Relaxed structures: HfNi4Hg

Superlattices of HfNi4Hg and HfNi4Ag were built with (110) interfaces. Each has n planes of Hg and then n of Ag, and n was varied. Each stands free: its atoms and lattice relaxed, so the two kinds of layer share one in-plane lattice. The two pure crystals are given unstrained, in the same structure.

Hf2Ni8AgHg (P-4m2), 1 + 1 superlattice, relaxed in PBEsol:
{"group": "P-4m2", "cell": {"a": 4.777, "c": 6.752}, "sites": [["Ag", "1a", 0, 0, 0], ["Hf", "2g", 0, 0.5, 0.2443], ["Hg", "1c", 0.5, 0.5, 0.5], ["Ni", "4j", 0, 0.2497, 0.6264], ["Ni", "4k", 0.2483, 0.5, 0.8756]]}

Hf2Ni8AgHg (P-4m2), 1 + 1 superlattice, relaxed in HSE06:
{"group": "P-4m2", "cell": {"a": 4.805, "c": 6.781}, "sites": [["Ag", "1a", 0, 0, 0], ["Hf", "2g", 0, 0.5, 0.2441], ["Hg", "1c", 0.5, 0.5, 0.5], ["Ni", "4j", 0, 0.25, 0.6259], ["Ni", "4k", 0.2486, 0.5, 0.8753]]}

Hf2Ni8AgHg (Pmn21), 2 + 2 superlattice, relaxed in PBEsol:
{"group": "Pmn2_1", "cell": {"a": 4.779, "b": 9.554, "c": 6.751}, "sites": [["Ag", "2a", 0, 0.1244, 0.2508], ["Hf", "2a", 0, 0.3713, 0.0034], ["Hf", "2a", 0, 0.8783, 0.9971], ["Hg", "2a", 0, 0.6255, 0.2494], ["Ni", "2a", 0, 0.2493, 0.6237], ["Ni", "2a", 0, 0.4997, 0.6251], ["Ni", "2a", 0, 0.7515, 0.6255], ["Ni", "2a", 0, 0.9996, 0.6242], ["Ni", "4b", 0.2491, 0.3739, 0.375], ["Ni", "4b", 0.2494, 0.876, 0.3756]]}

Hf2Ni8AgHg (Pmn21), 2 + 2 superlattice, relaxed in HSE06:
{"group": "Pmn2_1", "cell": {"a": 4.806, "b": 9.607, "c": 6.781}, "sites": [["Ag", "2a", 0, 0.1244, 0.2508], ["Hf", "2a", 0, 0.3711, 0.0036], ["Hf", "2a", 0, 0.8784, 0.9969], ["Hg", "2a", 0, 0.6255, 0.2494], ["Ni", "2a", 0, 0.2495, 0.624], ["Ni", "2a", 0, 0.4997, 0.6253], ["Ni", "2a", 0, 0.7512, 0.6252], ["Ni", "2a", 0, 0.9995, 0.6241], ["Ni", "4b", 0.2492, 0.3741, 0.3752], ["Ni", "4b", 0.2493, 0.8757, 0.3752]]}

HfNi4Ag (F-43m), relaxed in PBEsol:
{"group": "F-43m", "cell": {"a": 6.723}, "sites": [["Ag", "4c", 0.25, 0.25, 0.25], ["Hf", "4a", 0, 0, 0], ["Ni", "16e", 0.1245, 0.1245, 0.6245]]}

HfNi4Ag (F-43m), relaxed in HSE06:
{"group": "F-43m", "cell": {"a": 6.761}, "sites": [["Ag", "4c", 0.25, 0.25, 0.25], ["Hf", "4a", 0, 0, 0], ["Ni", "16e", 0.1245, 0.1245, 0.6245]]}
